Relaxed structures: amorphous Si25Ag18S57

A learned potential made each cell by melting and quenching, and DFT then relaxed it at 0 K.

A cell of the glass, with its volume free (18 Ag, 57 S and 25 Si atoms), relaxed in r2SCAN+rVV10:
100
Lattice="13.0444 0 0 0 13.0444 0 0 0 13.0444" pbc="T T T"
S 3.07 11.254 0.022
S 1.147 1.206 0.369
S 10.793 1.749 0.414
S 7.375 2.778 0.801
Ag 1.404 5.49 1.237
S 3.746 4.593 1.346
Si 9.385 2.938 1.534
S 9.877 5.056 1.605
Si 12.519 1.682 1.717
Si 6.678 10.345 1.685
S 11.711 10.172 1.882
S 6.979 12.504 1.898
Si 3.008 10.483 2.008
S 1.92 8.664 2.144
Ag 2.759 1.571 2.229
Ag 7.61 6.531 2.255
S 12.973 3.505 2.526
S 12.53 6.66 2.516
S 4.87 9.555 2.524
S 8.096 9.106 2.591
Si 12.948 8.744 2.813
S 12.172 0.067 3.075
Ag 4.91 5.494 3.242
S 2.447 12.077 3.267
Ag 9.23 12.724 3.263
S 9.139 2.301 3.496
Ag 2.149 4.086 3.789
Ag 6.684 2.636 3.891
S 4.156 2.386 4.086
Ag 11.132 3.566 4.4
Ag 6.631 8.306 4.461
Si 0.101 6.615 4.641
S 8.743 5.945 4.735
S 2.173 6.365 4.78
S 12.536 8.687 4.913
S 10.002 11.1 5.014
Si 12.828 0.394 5.103
Ag 9.652 8.393 5.23
Si 2.492 11.362 5.323
S 1.146 2.026 5.4
S 5.361 6.367 5.401
S 3.139 9.492 5.681
Si 3.238 1.711 5.909
S 12.178 5.288 5.931
S 7.898 0.42 5.955
Si 7.159 5.479 6.052
S 0.494 11.7 6.053
S 11.241 1.195 6.221
S 3.866 12.75 6.324
S 6.459 3.436 6.373
Si 9.783 12.554 6.492
Ag 2.767 4.976 6.706
Ag 9.9 4.627 6.82
S 6.382 9.256 7.222
Ag 0.245 3.507 7.343
Si 7.642 1.942 7.442
S 3.458 2.84 7.687
S 9.724 8.863 7.836
S 7.632 5.96 8.082
Ag 2.378 9.305 8.085
Si 7.814 8.068 8.286
S 12.897 9.271 8.272
S 9.226 2.846 8.383
S 9.888 12.166 8.544
S 4.229 6.947 8.597
S 6.293 0.706 8.663
Ag 3.375 12.162 8.706
S 11.074 6.036 9.139
Si 11.357 8.195 9.111
Si 5.317 8.808 9.072
Ag 11.131 1.248 9.157
Ag 12.224 11.598 9.226
Ag 2.041 1.589 9.324
S 1.23 6.289 9.333
S 12.867 3.028 9.735
S 4.003 10.124 9.948
Si 12.704 5.081 10.155
S 7.076 8.367 10.238
Si 3.118 6.323 10.304
S 1.248 12.518 10.429
S 6.487 3.366 10.489
Si 6.616 1.262 10.667
S 3.564 4.389 11.039
S 9.354 4.409 11.327
Si 11.213 8.785 11.376
S 8.293 0.249 11.537
S 10.759 10.858 11.8
S 5.109 0.501 11.978
S 3.497 7.435 12.098
S 0.207 8.755 12.099
Si 7.442 4.126 12.196
S 12.54 5.291 12.303
Si 1.199 12.216 12.536
Si 4.361 5.552 12.649
S 6.615 10.341 12.606
Si 10.441 5.636 12.663
S 9.864 7.683 12.654
S 6.506 5.981 12.768
Si 6.773 12.448 12.77
Si 12.542 10.56 12.973

A cell of the glass, with its volume free (18 Ag, 57 S and 25 Si atoms), relaxed in r2SCAN+rVV10:
100
Lattice="12.9776 0 0 0 12.9776 0 0 0 12.9776" pbc="T T T"
S 12.205 5.998 0.014
Si 7.417 8.808 0.115
S 9.396 12.537 0.382
S 6.478 10.759 0.502
S 9.347 8.538 0.769
S 0.837 8.893 0.935
S 6.093 7.264 1.044
Ag 11.382 10.182 1.143
Ag 11.271 3.241 1.334
S 9.084 5.099 1.272
Si 1.96 3.819 1.434
Si 0.541 6.855 1.48
S 2.615 12.649 1.551
S 2.464 5.92 1.767
S 3.859 3.039 2.013
S 6.043 0.663 2.08
Ag 0.315 0.79 2.185
Si 7.462 6.187 2.283
Si 3.922 0.955 2.51
Si 6.613 11.635 2.485
Si 9.862 12.684 2.459
S 9.491 1.812 2.713
S 0.377 3.258 2.666
Ag 2.983 10.645 2.961
S 11.703 11.928 2.984
S 6.31 4.678 3.231
S 12.372 6.712 3.249
S 8.445 11.473 3.526
S 5.356 10.302 3.601
S 8.161 7.526 3.795
S 0.957 9.795 4.048
S 3.948 0.54 4.617
S 9.631 4.458 4.643
S 4.633 7.259 4.586
Si 9.292 2.361 4.76
Ag 1.024 4.533 4.767
Si 0.246 8.026 4.774
Si 7.521 4.39 4.966
Si 6.634 7.335 5.317
S 0.708 1.021 5.365
S 7.268 2.341 5.433
Ag 0.14 11.577 5.486
S 11.344 7.964 5.809
Si 5.494 10.484 5.784
Si 2.737 1.54 6.028
S 1.634 6.939 6.017
S 10.302 1.06 6.127
S 3.079 3.599 6.176
Si 3.57 7.888 6.343
S 7.049 9.146 6.425
S 12.148 4.028 6.529
S 3.53 10.053 6.475
S 6.301 12.32 6.48
Si 12.211 2 6.623
S 7.001 5.657 6.593
S 11.407 10.994 7.199
Si 11.451 8.833 7.744
S 3.033 0.39 7.81
Ag 1.37 4.223 7.997
S 4.276 7.122 8.124
Ag 4.157 4.56 8.181
Si 5.111 12.921 8.197
S 12.513 1.302 8.64
Ag 9.054 1.429 8.577
S 6.113 1.8 8.642
S 9.707 8.104 8.636
S 0.229 8.249 8.792
Si 12.27 12.154 8.81
Ag 7.467 9.981 8.881
Ag 10.567 5.805 9.183
S 8.83 3.865 9.261
S 1.187 11.4 9.489
S 5.186 11.432 9.637
S 8.759 12.096 9.578
S 12.737 4.665 9.815
Ag 4.522 8.849 9.822
Si 0.284 9.665 10.391
Si 10.666 11.963 10.426
S 4.929 4.413 10.535
Si 5.536 2.383 10.671
Ag 6.567 6.17 10.765
Ag 1.774 0.634 10.955
S 7.088 8.544 11.019
S 2.202 6.707 11.216
Ag 9.838 7.767 11.214
Si 8.842 3.339 11.26
S 11.356 10.059 11.331
Ag 6.894 12.373 11.434
Si 0.649 5.236 11.577
S 4.069 1.332 11.682
S 10.757 2.583 11.939
S 7.249 2.108 11.996
Si 1.756 8.688 11.952
S 3.661 9.457 12.113
Si 10.985 0.434 12.182
S 8.815 5.34 12.197
Ag 3.87 11.903 12.241
S 1.649 3.502 12.324
Ag 4.315 6.04 12.6
S 12.955 0.16 12.687

A cell of the glass, with its volume free (18 Ag, 57 S and 25 Si atoms), relaxed in r2SCAN+rVV10:
100
Lattice="13.0107 0 0 0 13.0107 0 0 0 13.0107" pbc="T T T"
Si 12.548 2.078 0.068
S 9.677 8.622 0.054
S 10.442 1.925 0.484
S 6.875 10.24 0.483
Ag 12.233 11.635 0.482
Ag 2.972 0.008 0.558
S 0.485 3.944 0.611
Si 6.826 2.313 0.845
S 2.483 10.182 0.945
Ag 2.202 7.565 1.225
S 0.563 0.706 1.252
Si 8.803 9.964 1.468
S 4.741 1.809 1.572
Ag 3.721 4.094 1.927
S 10.078 11.567 1.878
Ag 4.594 10.835 2.008
S 7.974 5.979 2.647
S 7.876 2.414 2.71
S 11.295 7.733 2.659
S 10.891 4.238 2.975
S 3.178 6.324 3.22
S 6.378 12.261 3.249
Ag 12.68 2.221 3.426
Si 8.906 4.21 3.398
S 8.214 9.148 3.371
Ag 8.949 0.095 3.537
Si 5.002 0.727 3.512
Si 9.353 7.346 3.498
S 1.24 8.94 3.744
S 1.941 3.244 3.924
S 3.035 12.9 4.02
Si 12.582 7.795 4.37
S 4.551 9.723 4.449
Ag 10.296 10.569 4.359
S 12.677 11.977 4.463
Si 2.084 5.236 4.615
S 10.785 1.408 4.972
S 5.283 2.244 5.022
S 0.039 5.877 5.145
Si 0.565 10.251 5.274
Si 3.713 11.335 5.383
Ag 11.347 3.86 5.601
S 8.364 3.954 5.569
S 9.838 7.052 5.555
Ag 3.621 7.799 5.728
Ag 1.573 1.755 5.813
S 6.425 6.882 6.038
S 11.947 9.061 6.008
Si 11.745 0.012 6.158
S 7.997 0.478 6.172
S 7.602 10.112 6.261
Si 8.26 5.908 6.378
S 3.043 5.423 6.531
Si 5.958 1.004 6.591
S 2.069 10.687 6.689
S 4.754 12.319 7.066
Si 8.406 11.747 7.308
Si 6.616 8.551 7.423
S 0.176 0.67 7.527
S 10.56 11.736 7.466
Ag 1.569 7.062 7.568
Ag 1.248 4.236 8.048
S 3.017 2.342 8.207
S 11.785 3.791 8.168
S 4.729 8.852 8.152
S 6.443 2.134 8.34
S 8.824 5.89 8.49
Ag 11.625 6.271 8.659
Si 8.099 7.852 9.086
S 0.076 8.203 9.07
Ag 3.076 13.003 9.199
Si 4.721 2.977 9.265
S 9.821 9.158 9.288
Ag 0.334 11.996 9.28
S 7.545 11.962 9.295
Ag 5.238 10.764 9.591
S 5.196 5.01 9.71
S 9.359 2.193 10.088
Si 11.242 3.192 10.102
Si 8.879 10.733 10.442
Ag 1.981 2.419 10.647
S 1.505 5.361 10.551
Si 1.175 7.524 10.727
S 12.703 1.758 10.934
S 6.999 7.67 10.937
S 3.029 8.494 10.966
S 4.402 2.361 11.337
S 3.784 11.886 11.286
S 11.011 4.921 11.38
S 0.379 10.782 11.366
S 10.3 12.073 11.352
Si 5.058 4.413 11.794
Si 9.403 0.991 11.876
Si 2.382 10.367 11.856
Si 7.958 9.258 11.965
Si 13.002 5.29 12.062
S 0.09 7.352 12.635
S 7.445 0.598 12.692
S 7.021 4.096 12.746
S 3.989 5.641 12.988

A cell of the glass, with its volume free (18 Ag, 57 S and 25 Si atoms), relaxed in r2SCAN+rVV10:
100
Lattice="13.1073 0 0 0 13.1073 0 0 0 13.1073" pbc="T T T"
S 2.137 7.717 0.072
S 0.906 3.011 0.423
Ag 7.71 10.055 0.35
S 3.229 0.271 0.889
Si 0.686 8.912 0.951
S 5.44 10.656 1.042
Ag 11.677 2.976 1.065
S 3.591 4.28 1.499
Ag 3.978 8.64 1.563
S 5.898 6.864 1.681
S 9.525 8.992 1.655
Ag 9.613 4.857 1.811
S 1.395 10.733 1.841
S 11.057 11.896 2.642
Si 5.072 5.158 2.782
S 0.102 7.955 2.835
Ag 1.988 6.199 3.016
Ag 7.827 7.762 3.009
S 6.91 4.145 3.052
S 7.545 1.106 3.291
S 10.779 2.184 3.34
Si 9.71 10.3 3.265
Si 1.473 9.492 3.59
S 7.722 10.923 3.688
S 10.164 5.529 4.023
S 3.361 8.804 4.074
Si 11.297 0.235 4.189
S 0.339 4.399 4.397
Si 6.633 2.604 4.518
S 4.048 5.647 4.496
Si 11.361 3.912 4.554
S 4.538 2.166 4.673
Si 7.928 12.737 4.72
S 0.19 0.646 4.805
S 10.494 9.229 4.945
S 3.249 12.133 5.052
S 0.437 10.218 5.316
S 7.017 7.971 5.418
Ag 7.935 5.559 5.575
Si 1.221 12.131 5.806
S 9.88 12.89 5.752
Si 4.555 0.47 5.977
Ag 4.482 9.694 6.134
Si 8.87 8.678 6.205
S 7.52 3.195 6.33
S 6.5 12.684 6.289
Si 0.272 4.321 6.567
S 11.337 3.496 6.661
Ag 4.031 4.273 6.703
S 9.881 7.001 7.116
Ag 5.703 6.614 7.248
S 1.778 3.168 7.3
Ag 9.525 1.766 7.354
S 0.005 6.25 7.498
S 8.756 10.359 7.526
S 3.944 0.931 7.899
Ag 1.982 9.831 7.895
S 0.796 12.092 7.864
S 3.219 7.651 8.099
Ag 5.99 2.386 8.302
S 5.326 10.35 8.422
Ag 0.477 1.399 8.485
Si 1.526 6.713 8.917
Si 7.271 9.825 8.941
S 5.258 4.663 8.994
Si 9.309 7.123 9.142
S 8.091 0.904 9.23
S 7.246 7.715 9.311
Ag 5.615 12.774 9.315
S 10.963 12.063 9.629
Ag 2.691 12.181 9.566
S 9.473 5.09 9.732
S 0.693 8.36 10.034
S 10.322 8.641 10.238
Ag 3.962 9.011 10.244
S 1.952 5.111 10.288
Si 9.001 12.551 10.386
S 12.152 2.137 10.497
S 2.454 1.616 10.744
Si 4.064 5.052 10.687
S 7.773 10.813 10.817
Si 11.465 0.198 11.275
Si 12.069 8.003 11.254
S 4.865 6.869 11.607
S 2.954 10.824 11.61
S 5.543 0.217 11.789
Si 9.781 5.385 11.823
Si 0.654 1.739 11.905
S 11.807 6.086 12.161
S 9.62 0.12 12.336
Si 3.89 1.443 12.384
S 0.006 12.9 12.532
Si 4.395 3.708 12.645
S 8.385 6.896 12.563
S 6.526 3.931 12.701
S 12.22 9.535 12.736
S 9.633 3.589 12.84
Si 6.446 6.042 12.816
Si 4.308 11.822 12.867
Ag 1.263 5.423 12.993

A cell of the glass, with its volume free (18 Ag, 57 S and 25 Si atoms), relaxed in r2SCAN+rVV10:
100
Lattice="13.1444 0 0 0 13.1444 0 0 0 13.1444" pbc="T T T"
S 11.004 6.527 0.175
Si 9.499 10.831 0.336
S 4.579 7.64 0.356
S 0.897 8.489 0.39
S 13.006 12.845 0.422
Ag 12.303 2.332 0.455
Ag 8.856 7.861 0.645
S 3.358 10.803 0.565
Ag 2.118 0.524 0.785
S 7.649 9.964 0.765
S 4.273 1.538 0.958
S 7.972 5.337 1.149
Ag 9.22 2.145 1.431
S 2.062 4.761 1.446
Ag 4.586 5.336 1.449
Ag 12.216 4.782 1.673
S 10.998 10.172 1.697
Si 12.306 11.831 2.109
Ag 0.739 7.104 2.37
Ag 1.039 2.616 2.47
Si 2.646 10.657 2.573
S 7.962 0.033 2.799
Ag 11.558 2.513 3.087
Si 8.711 5.228 3.21
Ag 7.835 9.309 3.182
S 0.623 10.745 3.234
Ag 6.911 2.244 3.379
S 6.107 7.485 3.412
S 3.932 12.159 3.406
S 5.258 4.072 3.501
S 2.829 8.715 3.519
S 9.861 6.99 3.731
S 11.469 13.081 3.684
S 9.349 3.376 3.864
S 13.099 5.535 4.045
Si 6.616 5.482 4.198
Si 9.382 12.728 4.21
S 2.496 2.049 4.637
Si 4.546 8.174 4.663
S 9.242 10.62 4.735
Si 11.509 6.419 4.999
Si 3.038 13.121 5.079
S 6.148 0.45 5.542
S 3.568 6.547 5.629
S 12.249 8.272 5.801
S 5.388 9.651 5.937
S 12.341 2.338 5.986
S 1.212 12.516 5.988
S 9.47 0.703 6.082
Si 1.131 1.498 6.208
S 6.921 5.543 6.34
S 10.733 5.244 6.649
S 4.45 13.141 6.684
S 1.194 5.001 6.923
Si 9.251 10.493 6.875
Si 7.645 0.262 7.055
Si 4.974 5.912 7.104
Si 12.408 4.093 7.229
S 9.036 8.434 7.38
Si 11.166 8.675 7.626
S 11.224 10.833 7.639
S 2.281 9.379 7.675
Si 4.439 9.179 7.79
S 7.643 11.435 7.862
S 4.368 4.033 7.966
Ag 0.92 7.29 7.951
S 1.88 1.727 8.171
Si 2.277 3.816 8.37
S 7.327 1.799 8.578
S 5.135 7.354 8.674
S 4.756 10.706 9.226
S 12.052 3.711 9.304
S 11.908 7.626 9.256
Si 2.689 10.265 9.646
S 10.397 0.268 9.658
Ag 12.48 12.205 9.913
Ag 9.398 2.603 10.086
Si 0.849 3.98 10.208
S 1.646 11.898 10.357
S 4.402 0.96 10.527
Si 6.515 1.007 10.461
Ag 9.233 8.107 10.757
S 2.677 8.51 10.803
S 7.205 12.213 10.934
S 8.333 5.855 10.974
Si 9.339 12.389 11.091
S 1.034 5.724 11.373
S 10.07 10.334 11.396
Ag 12.335 8.059 11.677
S 1.201 2.521 11.75
S 4.159 4.288 11.806
S 6.904 2.45 11.97
Ag 6.377 6.945 12.008
Si 4.761 2.254 12.24
Ag 0.375 10.695 12.284
S 10.161 3.225 12.368
Si 2.152 4.329 12.592
Si 9.487 5.204 12.678
Si 2.926 8.779 12.922
S 9.647 12.94 13.133

A cell of the glass, with its volume free (18 Ag, 57 S and 25 Si atoms), relaxed in r2SCAN+rVV10:
100
Lattice="13.0513 0 0 0 13.0513 0 0 0 13.0513" pbc="T T T"
S 6.865 5.317 0.313
Si 6.935 7.5 0.378
S 10.769 11.442 0.369
Ag 8.12 11.113 0.584
S 1.145 10.561 0.863
Ag 9.952 8.61 1.389
S 11.755 1.444 1.628
S 6.507 1.464 1.597
S 4.328 11.642 1.619
Ag 3.306 7.745 1.664
Ag 9.05 2.239 1.775
Si 12.311 10.995 1.822
S 2.776 4.412 1.85
S 9.783 4.874 1.951
Ag 4.997 3.392 2.295
Si 7.787 5.469 2.27
Ag 11.597 6.461 2.375
S 7.582 7.631 2.457
Si 5.986 12.696 2.61
S 1.878 0.778 2.689
Si 12.915 0.054 2.797
S 0.955 7.009 2.83
S 7.66 11.531 2.998
S 11.385 9.592 3.086
Si 3.232 12.322 3.35
S 12.869 3.776 3.519
Si 1.507 5.107 3.537
Ag 6.244 9.689 3.747
S 6.811 4.452 3.805
S 4.234 8.287 3.98
Ag 4.797 5.786 4.204
S 4.862 0.133 4.386
S 2.025 11.002 4.495
Ag 12.748 8.186 4.741
S 12.16 0.238 4.792
S 9.987 3.046 4.76
S 2.694 4.819 5.199
Si 11.808 4.031 5.36
Si 3.106 9.368 5.385
S 7.641 0.906 5.866
S 7.771 8.737 5.926
S 10.085 11.252 5.923
S 11.514 5.993 6.048
S 2.468 1.42 6.092
Si 0.372 1.101 6.256
Si 9.044 2.365 6.52
S 1.486 8.574 6.548
Ag 0.982 6.006 6.555
S 4.567 10.119 6.829
S 5.45 6.534 6.943
S 12.701 2.999 6.997
Si 8.952 12.692 6.992
Si 6.056 8.564 7.146
Si 9.119 9.862 7.211
S 8.22 4.199 7.332
S 10.149 1.145 7.893
S 0.494 12.651 7.855
Si 2.326 0.662 8.083
S 4.67 3.306 8.159
Ag 10.199 6.007 8.239
S 10.353 8.655 8.313
S 7.931 11.334 8.322
Ag 12.962 9.333 8.402
S 4.221 12.891 8.635
Si 6.694 3.629 8.712
Ag 2.77 9.674 8.738
Si 5.464 6.702 9.078
S 3.343 7.082 9.179
S 6.426 8.609 9.264
S 7.116 1.697 9.475
S 1.986 2.269 9.458
Si 4.944 1.644 9.555
S 0.419 6.048 9.606
S 6.601 5.265 10.143
S 11.883 2.981 10.377
S 10.22 5.699 10.815
Si 2.132 6.504 10.822
S 12.386 9.744 10.808
Ag 8.23 10.575 10.782
Si 0.501 1.834 10.948
S 2.597 10.895 10.875
Si 12.177 4.981 10.961
S 12.716 12.984 11.313
S 4.556 1.793 11.631
S 3.13 4.818 11.582
Ag 10.893 7.993 11.573
Si 1.108 9.779 11.886
Ag 4.917 10.427 11.914
S 6.669 12.228 11.897
Si 6.787 1.373 12.271
S 9.496 1.404 12.252
S 1.754 7.8 12.447
S 8.493 8.569 12.403
Ag 9.31 3.966 12.511
Ag 3.352 12.809 12.484
S 1.422 2.121 12.84
Si 11.23 0.417 12.852
S 5.05 8.132 12.866
Si 1.725 4.19 13.044
S 12.855 5.137 13
